Relaxed structures: amorphous SiO2/HfO2 with an oxide layer of 75% P and 25% Mg

Each slab has the added oxide between SiO2 below and HfO2 above. Learned potentials melted, quenched and relaxed it. DFT then relaxed only its middle, for up to 12 steps.

A slab (Hf24Mg2O113P6Si24), relaxed in r2SCAN:
169
Lattice="10.5 0 0 0 10.5 0 0 0 30" pbc="T T F"
O 4.412 6.795 5.423
O 7.144 5.593 5.524
O 6.762 8.245 5.562
O 9.366 8.758 5.571
O 7.743 0.365 5.757
O 1.712 7.989 5.753
Si 6.051 6.814 5.938
O 9.973 4.476 6.005
O 1.966 5.513 5.959
Si 2.872 6.86 6.144
Si 7.913 9.271 6.152
O 7.751 3.126 6.302
Si 8.308 4.665 6.328
O 5.55 1.588 6.433
Si 0.274 8.526 6.391
Si 7.18 1.645 6.632
Si 0.908 4.649 6.865
O 0.64 10.018 6.882
O 3.124 0.401 6.983
O 1.903 3.441 7.388
O 5.881 6.712 7.55
Si 4.538 0.977 7.551
O 10.245 7.582 7.591
O 8.402 5.485 7.725
O 3.268 7.054 7.721
O 7.734 9.245 7.8
Si 1.796 0.036 7.853
O 4.245 4.676 7.926
O 7.498 1.3 8.21
O 0.429 5.288 8.297
Si 4.544 6.226 8.308
Si 3.195 3.532 8.4
Si 9.655 6.299 8.376
O 5.365 10.351 8.401
O 4.045 2.17 8.508
O 1.057 1.199 8.748
Si 6.973 10.341 8.759
O 2.264 9.379 8.899
O 2.783 4.04 9.893
O 4.369 6.271 9.93
O 9.243 6.607 9.865
Si 0.381 0.943 10.177
O 9.802 10.231 10.157
O 7.242 10.028 10.312
Si 2.637 9.727 10.504
O 6.207 2.911 10.688
O 10.311 2.298 10.835
Si 3.492 5.191 10.798
O 4.132 10.258 10.927
O 1.672 0.458 11.015
Si 8.596 9.756 11.164
Si 8.971 6.675 11.44
O 2.29 8.585 11.621
O 2.355 5.861 11.712
O 8.665 8.233 11.68
P 5.443 3.239 11.891
O 4.504 4.49 11.852
O 7.752 5.701 11.897
O 10.3 6.162 12.212
O 4.389 2.105 12.277
Si 4.436 0.424 12.403
Si 10.266 2.802 12.367
O 8.751 0.141 12.501
O 8.862 3.429 12.688
O 1.016 3.813 12.704
Si 1.157 5.467 12.71
O 6.355 3.681 13.117
Si 7.762 4.547 13.054
Si 2.086 9.143 13.154
O 2.973 0.061 13.267
O 5.606 0.051 13.354
O 0.178 1.561 13.36
O 0.543 9.509 13.402
Si 9.884 0.115 13.674
Mg 2.113 1.925 13.889
O 1.441 5.896 14.232
O 2.601 8.071 14.24
O 8.324 5.256 14.399
O 3.805 2.128 14.918
O 7.889 7.733 14.86
O 9.257 10.463 15.099
Mg 5.05 0.594 15.197
P 2.33 6.804 15.196
O 6.231 5.913 15.403
O 3.632 6.101 15.416
P 7.695 6.304 15.439
O 1.55 2.077 15.76
O 5.545 9.244 15.811
Hf 7.686 9.501 15.904
O 6.776 1.046 16.096
P 2.978 2.207 16.253
O 5.767 3.325 16.286
O 1.53 7.152 16.399
O 8.397 6.178 16.759
P 6.788 2.375 16.892
Hf 4.986 5.231 16.931
O 8.167 2.993 17.033
O 3.228 3.561 16.963
O 3.51 1.002 17.069
O 3.473 8.682 17.121
P 4.99 8.729 17.181
O 5.615 7.359 17.47
O 8.075 8.812 17.559
O 6.461 5.185 18.246
O 5.514 9.712 18.225
O 3.563 5.782 18.3
O 6.387 2.13 18.387
O 1.165 9.202 18.526
O 1.07 5.595 18.625
Hf 2.245 7.372 18.556
Hf 7.602 7.097 18.685
O 1.716 2.014 18.783
Hf 2.658 0.09 18.871
Hf 7.825 3.84 18.997
Hf 2.498 4.011 18.95
O 9.708 3.495 19.54
O 9.426 7.65 19.619
O 8.459 5.569 19.703
O 3.494 8.604 19.653
O 4.102 3.429 19.803
O 9.541 0.44 19.896
O 4.094 0.57 20.109
Hf 0.245 1.96 20.209
Hf 10.411 5.684 20.208
Hf 10.463 9.221 20.18
Hf 5.448 2.071 20.275
O 6.586 7.722 20.287
Hf 5.31 9.278 20.283
O 1.303 7.3 20.561
O 1.512 0.231 20.663
O 6.564 0.328 20.734
O 6.888 3.479 20.68
O 1.398 3.941 20.689
O 0.216 2.085 22.313
O 5.463 2.087 22.337
O 0.215 5.584 22.313
O 5.462 5.586 22.336
O 0.215 9.084 22.313
O 5.462 9.085 22.337
O 2.744 2.078 22.522
O 7.989 2.088 22.521
O 2.743 5.58 22.52
O 7.989 5.585 22.521
O 2.744 9.081 22.523
O 7.987 9.086 22.523
Hf 1.63 0.33 22.801
Hf 6.874 0.337 22.818
Hf 1.63 3.83 22.798
Hf 6.874 3.835 22.819
Hf 1.629 7.331 22.798
Hf 6.874 7.334 22.818
Hf 4.21 2.079 23.92
Hf 9.467 2.085 23.901
Hf 4.209 5.58 23.918
Hf 9.467 5.584 23.9
Hf 4.21 9.079 23.92
Hf 9.466 9.084 23.901
O 0.257 0.334 24.268
O 3.061 0.329 24.341
O 5.505 0.333 24.293
O 8.319 0.338 24.336
O 0.26 3.831 24.269
O 3.062 3.83 24.336
O 5.505 3.833 24.294
O 8.32 3.837 24.337
O 0.259 7.335 24.267
O 3.062 7.329 24.336
O 5.505 7.331 24.293
O 8.32 7.334 24.335

A slab (Hf24Mg2O113P6Si24), relaxed in r2SCAN:
169
Lattice="10.5 0 0 0 10.5 0 0 0 30" pbc="T T F"
O 4.008 6.889 5.325
O 0.987 2.714 5.463
O 1.86 5.415 5.451
O 1.375 8.033 5.509
O 0.278 0.039 5.656
O 5.607 4.732 5.695
O 6.736 7.254 5.71
Si 2.464 6.873 5.922
O 9.162 8.438 5.863
O 5.872 1.86 6.046
Si 5.41 6.345 6.019
Si 0.933 4.253 6.085
O 9.908 4.815 6.19
Si 0.179 8.973 6.162
Si 1.073 1.298 6.315
O 6.916 9.828 6.309
O 2.594 0.757 6.536
Si 6.163 3.413 6.512
O 7.766 3.491 6.531
Si 7.649 8.38 6.501
Si 6.219 0.589 7.043
Si 8.824 4.387 7.331
O 2.664 7.051 7.542
O 1.383 4.031 7.614
O 5.21 6.527 7.618
O 4.829 0.07 7.739
O 0.527 1.597 7.845
O 0.377 8.959 7.76
Si 3.307 0.58 7.991
O 5.564 3.476 8.013
O 8.032 5.595 8.011
O 7.77 8.082 8.111
O 7.292 1.156 8.155
Si 3.836 6.4 8.469
O 3.392 2.081 8.613
Si 0.557 3.048 8.593
O 9.531 3.603 8.571
O 3.46 4.846 8.591
Si 4.21 3.451 8.877
O 2.446 10.055 8.953
Si 7.885 6.783 9.075
Si 1.087 9.226 9.175
Si 7.604 1.028 9.777
O 9.278 6.741 9.859
O 4.091 7.077 9.903
O 1.21 7.811 9.985
O 1.156 3.29 10.071
O 0.169 10.189 10.078
O 6.68 6.601 10.162
O 8.8 1.996 10.338
O 4.535 3.534 10.417
O 8.086 10.047 10.39
O 6.27 1.497 10.597
Si 0.004 7.096 10.832
Si 5.288 6.834 10.977
Si 9.545 9.857 11.184
O 0.554 5.668 11.425
Si 1.023 4.078 11.506
O 9.847 8.336 11.737
O 5.437 8.283 11.754
Si 9.165 2.068 11.946
Si 4.197 4.059 11.889
O 4.853 5.587 11.944
O 2.562 4.062 12.125
Si 6.196 1.826 12.208
O 10.316 3.198 12.23
O 9.636 0.533 12.311
O 7.699 2.289 12.665
O 5.085 2.919 12.693
O 5.802 0.312 12.784
Si 5.819 9.238 12.968
O 6.193 8.588 14.297
O 2.106 2.674 15.283
O 0.845 7.82 15.262
O 3.407 8.251 15.423
O 3.721 4.648 15.677
O 1.256 5.014 15.679
O 8.964 5.454 15.678
P 2.379 4.025 15.97
O 6.701 4.338 15.958
P 2.034 8.475 16.02
Mg 5.257 8.515 15.983
O 1.743 9.969 16.157
O 8.801 3.065 16.403
P 8.085 4.491 16.489
Hf 0.063 6.417 16.546
O 4.127 1.667 16.698
O 10.471 1.392 16.835
Mg 5.169 5.165 16.777
Hf 2.02 1.372 16.929
O 5.628 10.131 16.942
O 5.967 7.037 17.093
O 1.956 7.622 17.369
P 9.298 2.04 17.527
O 2.284 3.613 17.477
P 4.654 0.567 17.615
O 8.164 1.069 17.785
O 8.132 4.871 17.944
O 9.73 7.347 18
O 3.347 10.387 18.129
O 0.472 5.411 18.599
P 5.864 7.077 18.643
O 9.721 2.8 18.794
O 5.382 1.172 18.855
O 1.687 1.728 18.931
O 4.856 5.882 18.879
O 5.347 8.452 19.059
O 0.539 9.245 19.273
O 7.116 6.714 19.405
Hf 1.334 7.307 19.35
Hf 7.334 0.32 19.548
Hf 1.627 3.841 19.516
Hf 8.986 6.015 19.471
Hf 1.98 0.036 19.94
O 7.975 9.016 20.027
O 3.565 3.408 20.15
O 2.425 5.71 20.256
O 2.777 8.505 20.26
O 9.101 0.697 20.389
O 7.109 2.177 20.388
O 8.605 4.546 20.675
Hf 5.021 2.056 20.815
O 10.315 7.214 20.751
Hf 9.722 9.271 20.825
O 3.617 0.453 20.946
Hf 9.123 2.69 20.887
Hf 4.327 5.348 20.896
Hf 4.589 9.021 20.93
O 0.578 3.44 21.158
O 5.995 0.074 21.279
O 5.621 3.902 21.446
O 5.244 7.152 21.384
O 0.743 0.123 21.458
O 4.498 1.991 23.017
O 9.748 1.994 23.005
O 4.498 5.49 23.017
O 9.752 5.496 23.002
O 4.494 8.998 23.017
O 9.748 9.005 23.003
O 1.78 1.995 23.208
O 7.026 1.992 23.211
O 1.78 5.493 23.204
O 7.026 5.495 23.203
O 1.777 8.997 23.21
O 7.024 8.995 23.204
Hf 0.664 0.247 23.49
Hf 5.909 0.244 23.5
Hf 0.665 3.743 23.488
Hf 5.913 3.743 23.497
Hf 0.667 7.244 23.486
Hf 5.911 7.244 23.497
Hf 3.249 1.992 24.603
Hf 8.503 1.993 24.593
Hf 3.249 5.49 24.601
Hf 8.502 5.495 24.587
Hf 3.248 8.994 24.603
Hf 8.501 8.995 24.589
O 2.102 0.245 25.024
O 4.545 0.243 24.978
O 7.356 0.242 25.022
O 9.797 0.247 24.966
O 2.102 3.744 25.024
O 4.546 3.74 24.973
O 7.357 3.748 25.018
O 9.796 3.746 24.958
O 2.104 7.242 25.018
O 4.547 7.243 24.973
O 7.358 7.246 25.017
O 9.799 7.247 24.955

A slab (Hf24Mg2O113P6Si24), relaxed in r2SCAN:
169
Lattice="10.5 0 0 0 10.5 0 0 0 30" pbc="T T F"
O 7.545 0.778 5.307
O 10.329 0.141 5.423
O 1.851 8.677 5.535
O 4.796 1.503 5.651
O 2.276 0.732 5.801
O 6.737 3.185 5.819
O 2.401 5.958 5.753
Si 8.825 0.057 6.035
O 4.416 7.71 6.036
O 8.548 8.969 6.03
Si 6.364 1.635 6.064
Si 1.202 10.078 6.128
O 6.147 5.694 6.231
Si 2.773 7.508 6.188
O 2.776 3.269 6.311
Si 3.366 1.736 6.418
Si 2.027 4.667 6.721
O 0.393 4.509 6.767
Si 6.69 4.343 6.931
O 9.346 6.672 6.972
Si 5.548 6.995 6.992
Si 8.456 7.984 7.296
O 8.212 4.478 7.474
O 6.854 7.806 7.504
O 8.913 0.657 7.568
O 6.475 1.238 7.646
Si 9.656 5.201 7.582
O 0.888 9.844 7.719
O 2.497 7.604 7.788
O 3.584 1.217 7.933
O 5.593 3.934 8.074
O 2.55 5.073 8.209
O 4.798 6.534 8.353
Si 7.773 1.135 8.63
O 9.142 8.653 8.601
Si 3.217 6.475 8.699
Si 0.05 9.358 9.021
O 10.115 5.268 9.13
O 8.278 2.524 9.303
Si 3.932 1.098 9.511
Si 5.375 3.682 9.658
O 7.425 0.201 9.905
O 5.19 2.084 9.853
O 0.881 8.28 9.917
O 4.39 10.107 10.037
O 10.282 0.086 10.06
O 4.047 4.262 10.327
O 2.883 6.526 10.253
O 2.671 1.533 10.435
O 6.688 4.32 10.377
Si 7.915 3.304 10.69
Si 10.407 5.02 10.698
O 1.415 4.449 10.992
Si 2.903 5.087 11.062
O 9.251 4.02 11.249
Si 7.332 0.631 11.485
O 10.316 6.426 11.486
Si 0.616 7.826 11.459
Si 4.606 9.78 11.637
Si 10.216 0.021 11.7
O 7.233 2.243 11.702
O 4.51 8.191 12.02
Si 2.488 1.345 12.068
O 6.076 10.325 12.1
O 8.742 0.39 12.229
O 10.263 8.975 12.168
O 0.91 0.928 12.301
O 3.42 0.029 12.438
O 1.925 7.775 12.383
O 3.427 5.644 12.499
Si 3.388 7.266 12.735
O 2.982 2.586 12.914
O 3.539 7.423 14.363
Mg 3.478 3.383 14.55
O 4.357 5.122 15.093
O 1.72 3.647 15.411
P 3.793 6.441 15.537
O 10.03 4.857 15.576
O 8.079 6.551 15.956
P 0.465 3.691 16.226
O 10.209 2.362 16.324
O 4.936 7.264 16.329
O 4.035 2.797 16.524
O 2.648 6.278 16.485
P 9.074 5.619 16.616
O 9.217 9.771 17.102
Mg 2.847 4.454 17.235
O 8.589 4.485 17.5
Hf 8.246 8.098 17.533
O 6.172 8.925 17.518
O 3.58 9.152 17.513
O 5.796 1.181 17.598
O 0.864 4.212 17.619
O 9.86 6.573 17.58
P 4.766 8.229 17.574
P 4.96 2.458 17.702
Hf 9.829 1.022 17.865
O 5.805 3.706 18.015
O 4.732 7.32 18.822
O 1.02 0.725 18.863
O 8.142 1.186 18.95
O 4.011 2.2 18.919
O 7.513 6.631 18.886
O 3.601 4.893 19.052
O 10.058 2.718 19.237
O 1.288 8.474 19.211
Hf 6.506 10.442 19.209
Hf 9.756 4.768 19.301
O 8.01 9.061 19.316
Hf 2.54 9.979 19.397
Hf 6.199 5.101 19.515
O 4.589 9.881 19.759
O 1.255 5.454 19.889
O 7.888 4.16 19.958
P 2.714 5.13 20.257
O 9.587 6.397 20.547
O 6.338 1.316 20.731
Hf 8.298 2.29 20.731
Hf 0.797 2.07 20.826
Hf 0.804 7.551 20.839
Hf 7.97 7.656 20.787
O 2.647 1.114 20.891
Hf 4.489 2.128 20.898
Hf 4.638 7.993 20.853
O 5.576 3.838 21.021
O 6.116 6.528 21.003
O 2.695 3.824 21.14
O 3.127 6.361 21.055
O 2.713 8.904 21.248
O 9.761 1.05 21.289
O 9.933 3.727 21.329
O 9.766 8.745 21.336
O 6.355 9.052 21.285
O 0.99 2.571 22.938
O 4.492 2.57 22.935
O 7.994 2.572 22.933
O 0.983 7.822 22.931
O 4.493 7.82 22.931
O 8.003 7.822 22.931
O 0.989 5.096 23.127
O 4.49 5.095 23.128
O 7.991 5.098 23.122
O 0.991 10.349 23.125
O 4.492 10.346 23.126
O 7.994 10.349 23.122
Hf 2.738 3.981 23.421
Hf 6.241 3.982 23.417
Hf 9.739 3.98 23.418
Hf 2.739 9.235 23.414
Hf 6.244 9.233 23.412
Hf 9.742 9.23 23.416
Hf 0.991 1.315 24.52
Hf 4.492 1.317 24.517
Hf 7.994 1.316 24.516
Hf 0.988 6.569 24.515
Hf 4.491 6.568 24.514
Hf 7.993 6.568 24.513
O 2.741 0.169 24.941
O 6.243 0.168 24.94
O 9.741 0.165 24.943
O 2.741 2.611 24.893
O 6.243 2.61 24.888
O 9.737 2.608 24.892
O 2.74 5.421 24.942
O 6.241 5.42 24.941
O 9.738 5.416 24.943
O 2.737 7.861 24.882
O 6.244 7.861 24.882
O 9.742 7.859 24.893

A slab (Hf24Mg2O113P6Si24), relaxed in r2SCAN:
169
Lattice="10.5 0 0 0 10.5 0 0 0 30" pbc="T T F"
O 3.939 5.173 5.403
O 6.318 6.711 5.38
O 1.421 1.264 5.634
O 8.316 8.392 5.559
O 9.181 1.003 5.7
O 1.202 4.577 5.699
O 3.978 0.631 5.835
O 0.269 9.429 5.835
O 8.992 4.563 5.897
O 10.44 6.802 5.906
O 5.67 9.144 5.867
O 6.534 1.057 6.059
Si 5.37 5.598 6.072
Si 6.825 8.054 6.141
Si 0.126 0.5 6.218
O 6.305 4.277 6.228
Si 2.709 4.539 6.291
Si 9.786 8.22 6.265
Si 10.389 5.257 6.379
Si 5.329 0.082 6.509
Si 2.78 1.459 6.503
O 3.137 3.019 6.588
Si 7.97 1.132 6.782
Si 7.769 4.099 6.887
O 8.038 2.604 7.417
O 4.993 6.322 7.473
O 2.613 5.385 7.675
O 0.086 0.824 7.83
O 7.034 8.044 7.77
O 9.595 8.329 7.881
O 8.042 10.459 7.894
O 2.591 0.856 8.004
O 10.423 5.112 8.014
O 5.168 0.045 8.132
O 7.86 4.992 8.236
Si 3.793 6.082 8.516
Si 8.206 8.943 8.459
Si 1.27 0.757 8.931
Si 9.235 4.966 9.106
O 3.277 7.439 9.224
O 4.395 5.082 9.621
O 1.152 9.854 9.725
Si 5.129 0.285 9.752
O 1.268 1.92 10.045
O 9.407 3.621 9.995
O 8.154 8.787 10.035
O 4.309 1.675 10.134
O 9.108 6.152 10.219
O 4.433 9.454 10.446
O 6.571 0.48 10.451
Si 3.636 8.059 10.688
O 6.645 5.666 11.01
Si 5.054 5.407 11.06
Si 1.118 9.489 11.304
Si 8.14 5.915 11.515
O 4.4 6.855 11.502
O 2.291 8.405 11.55
Si 4.376 2.422 11.603
Si 9.214 3.233 11.569
Si 8.586 8.801 11.562
Si 1.399 1.899 11.671
O 8.152 2.042 11.667
O 10.177 8.907 11.736
O 4.816 3.988 11.807
Si 7 0.932 12.042
O 1.316 0.347 12.166
O 2.843 2.421 12.177
O 0.153 2.788 12.204
O 8.703 4.617 12.314
O 8.206 7.363 12.335
O 5.453 1.52 12.417
O 7.693 9.863 12.379
O 7.324 1.215 13.832
O 6.08 6.513 13.991
Mg 7.296 8.017 14.189
P 6.647 0.601 15.028
O 6.516 9.618 15.038
O 3.88 5.962 15.136
P 5.407 5.887 15.203
O 5.222 1.289 15.28
O 5.816 4.386 15.357
O 1.747 1.967 15.52
O 8.643 7.87 15.78
O 0.655 7.79 15.941
O 1.461 4.408 15.971
O 10.016 2.797 16.139
Hf 3.387 1.15 16.161
O 7.339 1.258 16.274
Hf 2.065 6.333 16.309
O 9.952 9.995 16.335
P 0.972 3.03 16.411
O 6.095 6.577 16.435
P 9.907 8.495 16.494
O 3.039 9.651 16.611
Hf 6 2.925 16.701
Mg 9.217 1.206 16.847
O 3.953 2.912 16.93
O 3.492 7.092 17.328
O 7.649 3.789 17.512
Hf 7.525 7.315 17.624
O 1.353 2.711 17.898
O 9.607 8.117 17.993
O 1.346 6.085 18.148
O 3.51 0.775 18.187
P 3.034 9.788 18.161
O 6.565 8.784 18.27
O 5.7 2.162 18.549
O 9.179 2.138 18.704
P 8.578 3.585 18.72
O 9.582 4.713 18.675
O 4.819 4.971 18.692
O 1.602 9.664 18.697
O 3.945 8.905 19.007
Hf 3.633 3.07 19.073
Hf 3.382 6.509 19.147
O 7.399 6.305 19.272
O 2.543 4.657 19.802
O 7.628 3.573 19.994
Hf 0.617 5.382 19.982
Hf 0.582 1.814 20.081
Hf 0.493 8.616 20.14
Hf 5.848 9.053 20.103
O 2.453 1.94 20.157
Hf 6.105 5.177 20.179
O 7.357 10.404 20.196
Hf 6.45 1.602 20.305
O 1.958 7.293 20.352
O 10.319 0.006 20.617
O 4.978 6.981 20.56
O 9.93 7.002 20.622
O 4.904 0.225 20.653
O 4.97 3.375 20.695
O 10.401 3.556 20.714
O 0.802 1.781 22.298
O 6.053 1.782 22.3
O 0.803 5.29 22.296
O 6.053 5.287 22.3
O 0.804 8.788 22.297
O 6.053 8.787 22.3
O 3.525 1.791 22.494
O 8.775 1.792 22.494
O 3.526 5.29 22.494
O 8.774 5.291 22.492
O 3.525 8.79 22.493
O 8.777 8.789 22.493
Hf 4.641 0.04 22.783
Hf 9.891 0.041 22.781
Hf 4.64 3.541 22.786
Hf 9.889 3.542 22.783
Hf 4.64 7.042 22.783
Hf 9.891 7.04 22.781
Hf 2.055 1.788 23.882
Hf 7.305 1.788 23.884
Hf 2.054 5.289 23.882
Hf 7.306 5.289 23.884
Hf 2.055 8.789 23.882
Hf 7.307 8.789 23.883
O 0.761 0.04 24.254
O 3.202 0.04 24.307
O 6.013 0.041 24.256
O 8.454 0.039 24.306
O 0.762 3.542 24.252
O 3.203 3.539 24.31
O 6.012 3.539 24.258
O 8.453 3.541 24.31
O 0.761 7.042 24.254
O 3.203 7.039 24.308
O 6.012 7.043 24.256
O 8.454 7.038 24.308

A slab (Hf24Mg2O113P6Si24), relaxed in r2SCAN:
169
Lattice="10.5 0 0 0 10.5 0 0 0 30" pbc="T T F"
O 1.486 5.811 5.209
O 1.448 0.438 5.503
O 2.027 2.975 5.465
O 0.643 8.482 5.565
O 9.312 0.175 5.883
O 3.98 1.221 5.88
Si 1.259 4.335 5.922
O 6.756 0.891 6.046
O 10.128 4.132 5.962
Si 1.515 7.2 6.118
O 5.111 9.277 6.126
Si 0.287 9.986 6.125
Si 2.407 1.551 6.199
O 3.102 7.544 6.332
Si 5.26 0.381 6.451
Si 8.188 0.898 6.858
Si 4.492 8.036 7.01
O 7.865 5.227 7.138
O 8.543 2.497 7.184
Si 9.067 4.085 7.217
O 5.612 6.841 7.205
O 1.867 4.511 7.425
O 0.76 6.857 7.524
O 0.387 9.993 7.748
O 2.063 1.444 7.829
Si 6.961 6.324 8.004
O 5.217 0.581 8.051
O 8.077 10.421 8.203
Si 0.943 5.465 8.345
O 7.754 7.709 8.437
O 10.018 4.666 8.468
O 4.125 8.691 8.466
Si 0.948 0.635 8.749
Si 7.747 9.16 9.175
Si 4.861 9.972 9.16
O 10.185 1.53 9.336
O 6.586 5.472 9.305
O 6.258 9.363 9.758
O 7.987 3.192 9.869
O 1.377 5.59 9.895
O 1.649 10.456 10.035
O 4.314 0.343 10.361
Si 9.363 2.449 10.43
Si 7.141 4.486 10.447
O 8.831 9.158 10.377
O 10.474 3.494 10.919
Si 0.914 4.758 11.225
O 5.767 4.253 11.293
O 8.208 5.205 11.398
Si 1.556 10.016 11.6
O 8.785 1.655 11.73
O 0.571 8.744 11.704
Si 9.443 8.806 11.833
Si 4.098 0.517 11.926
O 2.233 4.222 11.931
O 3.506 1.986 12.111
O 3.046 9.818 12.25
O 0.131 5.672 12.294
O 8.799 7.474 12.426
O 0.979 0.761 12.458
Si 9.065 5.907 12.557
O 5.475 0.526 12.82
Si 5.606 4.27 12.903
O 9.105 9.901 12.949
Si 2.909 3.214 12.965
Si 8.882 0.958 13.189
O 6.451 2.884 13.195
O 4.149 4.077 13.536
O 6.245 5.644 13.5
P 6.121 1.523 13.861
Si 0.984 1.273 14.015
O 8.608 5.306 14.003
O 7.51 0.944 14.093
O 1.939 2.58 14.094
O 9.929 1.676 14.185
P 7.251 5.683 14.76
O 1.334 0.045 15.006
O 5.278 1.732 15.043
O 7.417 7.089 15.278
O 6.787 4.621 15.687
O 2.764 8.572 15.721
P 2.272 9.93 16.143
O 3.358 0.463 16.335
O 1.43 4.793 16.511
O 9.897 6.313 16.525
O 3.502 3.185 16.627
O 6.008 10.463 16.877
O 3.815 5.603 16.997
O 8.355 9.648 17.043
Hf 4.849 1.629 17.157
P 2.85 4.426 17.193
Hf 8.307 7.452 17.249
Mg 3.045 7.423 17.31
P 0.44 5.718 17.465
O 1.497 9.811 17.462
Mg 5.876 4.809 17.599
O 6.339 2.811 17.81
P 7.096 9.988 17.824
O 7.153 6.188 17.921
O 1.348 6.78 18.028
O 10.24 4.846 18.505
O 6.741 8.609 18.47
O 2.398 4.175 18.611
O 3.628 8.324 18.946
O 7.157 0.475 19.02
O 4.337 0.829 18.973
O 9.571 1.692 18.996
O 9.266 7.799 19.099
Hf 7.793 2.475 19.296
Hf 2.502 10.176 19.265
O 4.8 4.628 19.443
O 1.803 1.428 19.517
O 7.766 4.443 19.852
Hf 7.605 8.079 20.378
O 0.958 9.639 20.434
Hf 2.672 4.433 20.549
Hf 0.174 1.456 20.579
Hf 9.833 4.689 20.572
O 0.89 6.069 20.726
Hf 0.026 7.9 20.716
Hf 4.512 7.938 20.678
Hf 5.267 0.752 20.755
O 6.343 2.44 20.766
O 0.911 3.402 20.801
O 6.155 6.696 20.778
Hf 5.998 4.59 20.875
O 6.073 9.404 20.852
O 3.607 9.851 21.148
O 9.009 2.755 21.206
O 3.525 6.243 21.232
O 8.852 6.484 21.239
O 8.875 9.383 21.203
O 3.666 2.883 21.262
O 4.896 1.025 22.834
O 10.142 1.035 22.822
O 4.899 4.528 22.831
O 10.144 4.532 22.825
O 4.9 8.02 22.837
O 10.147 8.029 22.826
O 2.369 1.02 23.018
O 7.615 1.035 23.026
O 2.369 4.52 23.02
O 7.617 4.537 23.03
O 2.373 8.019 23.025
O 7.617 8.032 23.029
Hf 3.485 2.772 23.311
Hf 8.731 2.785 23.31
Hf 3.487 6.268 23.315
Hf 8.733 6.284 23.314
Hf 3.485 9.771 23.316
Hf 8.73 9.784 23.309
Hf 0.895 1.023 24.406
Hf 6.147 1.03 24.419
Hf 0.896 4.521 24.409
Hf 6.146 4.53 24.421
Hf 0.897 8.021 24.41
Hf 6.148 8.028 24.424
O 2.045 2.769 24.832
O 4.852 2.78 24.788
O 7.295 2.781 24.841
O 10.103 2.78 24.782
O 2.042 6.268 24.833
O 4.849 6.272 24.796
O 7.295 6.284 24.847
O 10.101 6.278 24.788
O 2.04 9.77 24.833
O 4.849 9.777 24.795
O 7.292 9.781 24.838
O 10.1 9.784 24.78
